Relaxed structures from a DFT study of SiCl2CH2CHCH2 adsorbed on Si-terminated IrSi(011) (axes b < a < c)

They can include metastable forms and reference structures, such as a clean host or a free molecule. Learned potentials proposed many of the starting structures, and made any amorphous part.

A slab (C3Cl2H5Ir48Si49), relaxed in rev-vdW-DF2 with the first 48 atoms held:
107
Lattice="13.176 0 0 -5.5698 11.9409 0 0 0 25" pbc="T T F"
Si 6.923 2.416 6
Si -0.296 2.818 6
Si 2.237 5.401 6
Si 8.194 5.803 6
Si -2.449 8.386 6
Si 3.507 8.788 6
Si 6.04 11.371 6
Si -1.179 11.774 6
Ir 0.398 0.6 6.788
Ir 4.62 2.107 6.788
Ir 8.888 3.585 6.788
Ir -0.066 5.092 6.788
Ir 4.201 6.571 6.788
Ir 8.423 8.078 6.788
Ir -0.485 9.556 6.788
Ir 3.737 11.063 6.788
Ir 6.696 0.194 7.05
Ir 10.963 1.672 7.05
Ir 2.009 3.179 7.05
Ir 6.277 4.657 7.05
Ir -2.677 6.164 7.05
Ir 1.59 7.643 7.05
Ir 5.812 9.15 7.05
Ir -3.096 10.628 7.05
Si 2.703 0.961 7.837
Si 8.66 1.364 7.837
Si 11.193 3.947 7.837
Si 3.973 4.349 7.837
Si 6.506 6.932 7.837
Si -0.713 7.334 7.837
Si 1.82 9.917 7.837
Si 7.777 10.319 7.837
Si 12.434 0.724 8.916
Si 5.215 1.126 8.916
Si 7.747 3.709 8.916
Si 0.528 4.111 8.916
Si 3.061 6.694 8.916
Si 9.018 7.096 8.916
Si -1.625 9.68 8.916
Si 4.331 10.082 8.916
Ir 10.131 0.415 9.704
Ir 1.222 1.894 9.704
Ir 5.444 3.401 9.704
Ir 9.712 4.879 9.704
Ir 0.758 6.386 9.704
Ir 5.025 7.864 9.704
Ir -3.929 9.371 9.704
Ir 0.339 10.849 9.704
Ir 7.519 1.508 9.906
Ir 2.829 4.473 9.947
Ir 7.115 5.953 9.89
Ir -1.858 7.478 9.898
Ir 6.633 10.452 9.908
Ir -2.269 11.916 9.898
Ir -1.366 3.007 9.96
Ir 2.422 8.943 9.954
Si 3.532 2.252 10.713
Si 9.503 2.638 10.745
Si -1.18 5.294 10.686
Si 4.832 5.626 10.698
Si 7.312 8.235 10.728
Si 0.127 8.612 10.73
Si 2.619 11.245 10.703
Si -4.558 11.589 10.718
Si 0.076 2.056 11.844
Si 6.068 2.482 11.914
Si 8.576 5.07 11.877
Si 1.352 5.457 11.867
Si 3.891 8.06 11.872
Si -3.256 8.398 11.877
Si -0.823 11.061 11.875
Si 5.222 11.405 11.882
Ir 6.793 0.255 12.534
Ir 6.273 4.803 12.525
Ir -2.528 6.163 12.527
Ir 10.934 1.773 12.596
Ir 5.937 9.188 12.571
Ir -3.105 10.739 12.555
Ir 2.089 3.266 12.702
Ir 3.664 5.781 12.707
Ir 1.622 7.709 12.661
Ir 3.251 10.247 12.729
Ir 4.138 1.327 12.771
Ir 8.33 2.831 12.786
Ir -0.57 4.184 12.814
Ir 7.979 7.261 12.772
Ir -1.018 8.766 12.763
Ir 7.475 11.777 12.769
Si 9.051 0.575 13.393
Si 1.84 0.977 13.418
Si 5.632 6.953 13.385
Si 8.195 9.534 13.4
Si 0.915 9.982 13.364
Si 10.294 3.981 13.454
Si 4.395 3.599 13.603
Si -0.368 6.551 13.617
Si 0.879 3.777 14.645
C 1.803 7.268 14.797
H 2.687 6.621 14.924
C 0.54 6.556 15.306
H 2.015 8.209 15.321
Cl 4.611 3.563 15.694
Cl 0.707 2.04 15.889
C 0.817 5.179 15.918
H -0.001 7.196 16.024
H 1.723 5.181 16.549
H -0.021 4.87 16.57

A slab (C3Cl2H5Ir48Si49), relaxed in rev-vdW-DF2 with the first 48 atoms held:
107
Lattice="13.176 0 0 -5.5698 11.9409 0 0 0 25" pbc="T T F"
Si 6.923 2.416 6
Si -0.296 2.818 6
Si 2.237 5.401 6
Si 8.194 5.803 6
Si -2.449 8.386 6
Si 3.507 8.788 6
Si 6.04 11.371 6
Si -1.179 11.774 6
Ir 0.398 0.6 6.788
Ir 4.62 2.107 6.788
Ir 8.888 3.585 6.788
Ir -0.066 5.092 6.788
Ir 4.201 6.571 6.788
Ir 8.423 8.078 6.788
Ir -0.485 9.556 6.788
Ir 3.737 11.063 6.788
Ir 6.696 0.194 7.05
Ir 10.963 1.672 7.05
Ir 2.009 3.179 7.05
Ir 6.277 4.657 7.05
Ir -2.677 6.164 7.05
Ir 1.59 7.643 7.05
Ir 5.812 9.15 7.05
Ir -3.096 10.628 7.05
Si 2.703 0.961 7.837
Si 8.66 1.364 7.837
Si 11.193 3.947 7.837
Si 3.973 4.349 7.837
Si 6.506 6.932 7.837
Si -0.713 7.334 7.837
Si 1.82 9.917 7.837
Si 7.777 10.319 7.837
Si 12.434 0.724 8.916
Si 5.215 1.126 8.916
Si 7.747 3.709 8.916
Si 0.528 4.111 8.916
Si 3.061 6.694 8.916
Si 9.018 7.096 8.916
Si -1.625 9.68 8.916
Si 4.331 10.082 8.916
Ir 10.131 0.415 9.704
Ir 1.222 1.894 9.704
Ir 5.444 3.401 9.704
Ir 9.712 4.879 9.704
Ir 0.758 6.386 9.704
Ir 5.025 7.864 9.704
Ir -3.929 9.371 9.704
Ir 0.339 10.849 9.704
Ir 7.518 1.498 9.905
Ir -1.375 2.971 9.902
Ir 2.828 4.483 9.891
Ir -1.831 7.492 9.945
Ir 2.428 8.941 9.905
Ir 6.624 10.453 9.884
Ir -2.272 11.918 9.937
Ir 7.128 5.991 9.981
Si 3.499 2.275 10.713
Si 9.504 2.635 10.713
Si -1.167 5.242 10.72
Si 4.809 5.624 10.738
Si 7.312 8.278 10.707
Si 0.147 8.622 10.698
Si 2.631 11.222 10.721
Si -4.577 11.612 10.697
Si -0.818 11.027 11.843
Si 0.118 2.067 11.905
Si 6.091 2.436 11.888
Si 8.546 4.994 11.864
Si 1.412 5.431 11.875
Si 3.855 8.044 11.878
Si -3.326 8.399 11.872
Si 5.226 11.375 11.866
Ir 6.811 0.213 12.544
Ir 10.961 1.775 12.52
Ir 2.143 3.228 12.528
Ir -2.561 6.152 12.513
Ir 1.514 7.782 12.539
Ir 5.952 9.155 12.505
Ir 6.222 4.744 12.593
Ir 4.131 1.26 12.727
Ir 7.965 7.125 12.749
Ir -3.097 10.713 12.658
Ir 7.467 11.763 12.72
Ir 8.342 2.785 12.772
Ir -0.517 4.254 12.776
Ir 3.636 5.821 12.776
Ir 3.282 10.237 12.769
Ir -1.088 8.754 12.936
Si 9.081 0.569 13.397
Si 4.352 3.535 13.417
Si 10.329 3.942 13.392
Si -0.324 6.521 13.434
Si 5.614 6.977 13.403
Si 0.953 9.956 13.38
Si 1.809 1.006 13.58
Si 8.086 9.572 13.576
Si -2.176 9.974 14.683
C 8.607 7.384 14.813
H 9.654 7.056 14.873
H 7.975 6.656 15.342
C 8.468 8.823 15.294
Cl 1.576 1.226 15.657
H 7.58 8.948 15.937
Cl -0.834 11.108 15.852
C -3.449 9.382 15.958
H -3.679 10.299 16.528
H -2.997 8.664 16.665

A slab (C3Cl2H5Ir48Si49), relaxed in rev-vdW-DF2 with the first 48 atoms held:
107
Lattice="13.176 0 0 -5.5698 11.9409 0 0 0 25" pbc="T T F"
Si 6.923 2.416 6
Si -0.296 2.818 6
Si 2.237 5.401 6
Si 8.194 5.803 6
Si -2.449 8.386 6
Si 3.507 8.788 6
Si 6.04 11.371 6
Si -1.179 11.774 6
Ir 0.398 0.6 6.788
Ir 4.62 2.107 6.788
Ir 8.888 3.585 6.788
Ir -0.066 5.092 6.788
Ir 4.201 6.571 6.788
Ir 8.423 8.078 6.788
Ir -0.485 9.556 6.788
Ir 3.737 11.063 6.788
Ir 6.696 0.194 7.05
Ir 10.963 1.672 7.05
Ir 2.009 3.179 7.05
Ir 6.277 4.657 7.05
Ir -2.677 6.164 7.05
Ir 1.59 7.643 7.05
Ir 5.812 9.15 7.05
Ir -3.096 10.628 7.05
Si 2.703 0.961 7.837
Si 8.66 1.364 7.837
Si 11.193 3.947 7.837
Si 3.973 4.349 7.837
Si 6.506 6.932 7.837
Si -0.713 7.334 7.837
Si 1.82 9.917 7.837
Si 7.777 10.319 7.837
Si 12.434 0.724 8.916
Si 5.215 1.126 8.916
Si 7.747 3.709 8.916
Si 0.528 4.111 8.916
Si 3.061 6.694 8.916
Si 9.018 7.096 8.916
Si -1.625 9.68 8.916
Si 4.331 10.082 8.916
Ir 10.131 0.415 9.704
Ir 1.222 1.894 9.704
Ir 5.444 3.401 9.704
Ir 9.712 4.879 9.704
Ir 0.758 6.386 9.704
Ir 5.025 7.864 9.704
Ir -3.929 9.371 9.704
Ir 0.339 10.849 9.704
Ir 7.519 1.498 9.905
Ir -1.377 2.967 9.901
Ir 2.834 4.494 9.885
Ir 7.103 5.948 9.9
Ir -1.855 7.474 9.899
Ir 2.42 8.941 9.917
Ir 6.675 10.502 9.988
Ir -2.26 11.92 9.976
Si 3.514 2.289 10.695
Si 9.491 2.653 10.719
Si -1.177 5.254 10.711
Si 4.813 5.63 10.739
Si 7.308 8.24 10.706
Si 0.124 8.612 10.738
Si 2.62 11.221 10.733
Si -4.517 11.618 10.756
Si 0.098 2.061 11.889
Si 6.116 2.471 11.883
Si 8.568 5.074 11.868
Si 1.421 5.472 11.863
Si 3.867 8.064 11.887
Si -3.263 8.471 11.884
Si -0.796 11.048 11.875
Si 5.194 11.386 11.871
Ir 10.939 1.8 12.52
Ir 2.139 3.258 12.473
Ir -2.546 6.223 12.532
Ir 6.822 0.254 12.567
Ir 6.261 4.799 12.577
Ir 1.571 7.783 12.599
Ir 5.91 9.161 12.56
Ir 4.163 1.306 12.724
Ir 7.971 7.261 12.715
Ir 8.354 2.847 12.79
Ir -0.514 4.273 12.755
Ir 3.651 5.818 12.786
Ir -1.009 8.805 12.803
Ir 3.278 10.263 12.796
Ir -3.055 10.761 12.82
Ir 7.387 11.725 12.81
Si 9.063 0.609 13.407
Si 4.368 3.57 13.398
Si 10.338 4.008 13.379
Si -0.302 6.549 13.406
Si 5.63 6.979 13.414
Si 0.962 9.981 13.408
Si 1.874 1.111 13.517
Si 8.124 9.503 13.47
C -0.155 0.491 14.904
H 12.244 1.262 14.959
Si -2.886 10.598 15.109
C 1.207 1.05 15.296
H 7.134 11.541 15.466
H 1.128 2.054 15.74
Cl 8.577 9.178 15.73
C 2.126 0.149 16.124
Cl -1.335 9.693 16.171
H 3.05 0.699 16.381
H -3.904 11.754 17.07

A slab (C3Cl2H5Ir48Si49), relaxed in rev-vdW-DF2 with the first 48 atoms held:
107
Lattice="13.176 0 0 -5.5698 11.9409 0 0 0 25" pbc="T T F"
Si 6.923 2.416 6
Si -0.296 2.818 6
Si 2.237 5.401 6
Si 8.194 5.803 6
Si -2.449 8.386 6
Si 3.507 8.788 6
Si 6.04 11.371 6
Si -1.179 11.774 6
Ir 0.398 0.6 6.788
Ir 4.62 2.107 6.788
Ir 8.888 3.585 6.788
Ir -0.066 5.092 6.788
Ir 4.201 6.571 6.788
Ir 8.423 8.078 6.788
Ir -0.485 9.556 6.788
Ir 3.737 11.063 6.788
Ir 6.696 0.194 7.05
Ir 10.963 1.672 7.05
Ir 2.009 3.179 7.05
Ir 6.277 4.657 7.05
Ir -2.677 6.164 7.05
Ir 1.59 7.643 7.05
Ir 5.812 9.15 7.05
Ir -3.096 10.628 7.05
Si 2.703 0.961 7.837
Si 8.66 1.364 7.837
Si 11.193 3.947 7.837
Si 3.973 4.349 7.837
Si 6.506 6.932 7.837
Si -0.713 7.334 7.837
Si 1.82 9.917 7.837
Si 7.777 10.319 7.837
Si 12.434 0.724 8.916
Si 5.215 1.126 8.916
Si 7.747 3.709 8.916
Si 0.528 4.111 8.916
Si 3.061 6.694 8.916
Si 9.018 7.096 8.916
Si -1.625 9.68 8.916
Si 4.331 10.082 8.916
Ir 10.131 0.415 9.704
Ir 1.222 1.894 9.704
Ir 5.444 3.401 9.704
Ir 9.712 4.879 9.704
Ir 0.758 6.386 9.704
Ir 5.025 7.864 9.704
Ir -3.929 9.371 9.704
Ir 0.339 10.849 9.704
Ir 7.518 1.496 9.905
Ir -1.375 2.969 9.894
Ir 2.835 4.487 9.905
Ir 7.102 5.947 9.901
Ir -1.852 7.469 9.905
Ir 2.432 8.95 9.918
Ir -2.25 11.927 9.891
Ir 6.657 10.473 10.029
Si 3.509 2.268 10.726
Si 9.481 2.666 10.709
Si -1.173 5.248 10.713
Si 4.816 5.633 10.732
Si 7.325 8.222 10.715
Si 0.134 8.613 10.727
Si 2.616 11.217 10.741
Si -4.505 11.62 10.717
Si 0.121 2.047 11.901
Si 6.109 2.464 11.883
Si 8.561 5.102 11.874
Si 1.433 5.44 11.873
Si 3.91 8.097 11.896
Si -3.261 8.437 11.872
Si -0.803 11.041 11.862
Si 5.178 11.376 11.851
Ir 10.919 1.809 12.474
Ir 2.141 3.217 12.536
Ir -2.546 6.218 12.536
Ir -3.118 10.793 12.514
Ir 6.813 0.244 12.561
Ir 6.264 4.79 12.584
Ir 1.585 7.78 12.572
Ir 4.167 1.278 12.758
Ir 8.342 2.856 12.784
Ir -0.512 4.266 12.759
Ir 3.663 5.82 12.777
Ir 7.969 7.302 12.756
Ir -1.029 8.8 12.777
Ir 3.268 10.277 12.845
Ir 7.358 11.748 12.759
Ir 5.899 9.234 12.851
Si 9.043 0.635 13.391
Si 4.365 3.562 13.404
Si 10.331 4.008 13.368
Si -0.295 6.555 13.393
Si 5.64 6.947 13.407
Si 0.93 9.969 13.416
Si 8.287 9.557 13.504
Si 1.9 0.978 13.595
H 12.405 1.639 14.658
C 12.818 0.628 14.793
Si 5.9 9.997 15.023
C 1.074 0.799 15.3
H 10.819 0.336 15.572
C 6.227 11.761 15.614
Cl 8.044 9.279 15.782
H -4.092 11.829 15.768
H 1.193 1.647 15.993
Cl 4.694 9.093 16.457
H 6.512 11.706 16.681

A slab (C3Cl2H5Ir48Si49), relaxed in rev-vdW-DF2 with the first 48 atoms held:
107
Lattice="13.176 0 0 -5.5698 11.9409 0 0 0 25" pbc="T T F"
Si 6.923 2.416 6
Si -0.296 2.818 6
Si 2.237 5.401 6
Si 8.194 5.803 6
Si -2.449 8.386 6
Si 3.507 8.788 6
Si 6.04 11.371 6
Si -1.179 11.774 6
Ir 0.398 0.6 6.788
Ir 4.62 2.107 6.788
Ir 8.888 3.585 6.788
Ir -0.066 5.092 6.788
Ir 4.201 6.571 6.788
Ir 8.423 8.078 6.788
Ir -0.485 9.556 6.788
Ir 3.737 11.063 6.788
Ir 6.696 0.194 7.05
Ir 10.963 1.672 7.05
Ir 2.009 3.179 7.05
Ir 6.277 4.657 7.05
Ir -2.677 6.164 7.05
Ir 1.59 7.643 7.05
Ir 5.812 9.15 7.05
Ir -3.096 10.628 7.05
Si 2.703 0.961 7.837
Si 8.66 1.364 7.837
Si 11.193 3.947 7.837
Si 3.973 4.349 7.837
Si 6.506 6.932 7.837
Si -0.713 7.334 7.837
Si 1.82 9.917 7.837
Si 7.777 10.319 7.837
Si 12.434 0.724 8.916
Si 5.215 1.126 8.916
Si 7.747 3.709 8.916
Si 0.528 4.111 8.916
Si 3.061 6.694 8.916
Si 9.018 7.096 8.916
Si -1.625 9.68 8.916
Si 4.331 10.082 8.916
Ir 10.131 0.415 9.704
Ir 1.222 1.894 9.704
Ir 5.444 3.401 9.704
Ir 9.712 4.879 9.704
Ir 0.758 6.386 9.704
Ir 5.025 7.864 9.704
Ir -3.929 9.371 9.704
Ir 0.339 10.849 9.704
Ir -1.857 7.493 9.845
Ir 7.523 1.496 9.911
Ir 11.773 2.931 9.947
Ir 2.835 4.498 9.902
Ir 7.11 5.954 9.91
Ir 2.413 8.937 9.92
Ir 6.637 10.462 9.9
Ir -2.26 11.93 9.921
Si -1.173 5.27 10.581
Si 3.525 2.275 10.725
Si 4.808 5.64 10.737
Si 7.311 8.244 10.711
Si 9.477 2.658 10.764
Si 0.134 8.591 10.784
Si 2.623 11.223 10.752
Si -4.556 11.589 10.754
Si 0.114 2.071 11.841
Si 6.185 2.493 11.892
Si 8.602 5.101 11.918
Si 3.853 8.114 11.894
Si -3.243 8.494 11.851
Si -0.777 11.059 11.899
Si 5.246 11.477 11.893
Si 1.392 5.53 11.959
Ir -2.542 6.254 12.299
Ir 2.15 3.265 12.533
Ir -0.519 4.264 12.535
Ir 5.947 9.242 12.541
Ir 6.835 0.271 12.604
Ir 6.295 4.833 12.575
Ir -3.077 10.796 12.623
Ir 1.571 7.799 12.663
Ir 4.211 1.343 12.78
Ir 11.029 1.83 12.795
Ir 8.424 2.913 12.84
Ir 3.673 5.858 12.804
Ir 7.985 7.31 12.765
Ir -1.03 8.791 12.821
Ir 3.308 10.321 12.814
Ir 7.514 11.826 12.839
Si 1.904 1.06 13.395
Si 4.408 3.622 13.378
Si 5.652 7.031 13.389
Si 8.213 9.568 13.403
Si 0.951 9.979 13.448
Si 9.04 0.651 13.508
Si 10.457 4.216 13.607
Si -0.538 6.447 13.674
Si 11.377 1.709 15.062
C -2.081 4.601 15.42
C -1.129 5.858 15.444
H -0.3 3.39 15.749
Cl 9.389 0.947 15.871
H -1.659 6.725 15.875
Cl 12.574 0.276 16.027
C -1.388 3.326 15.953
H 10.216 4.817 16.05
H -0.265 5.655 16.099
H 11.679 3.206 17.044
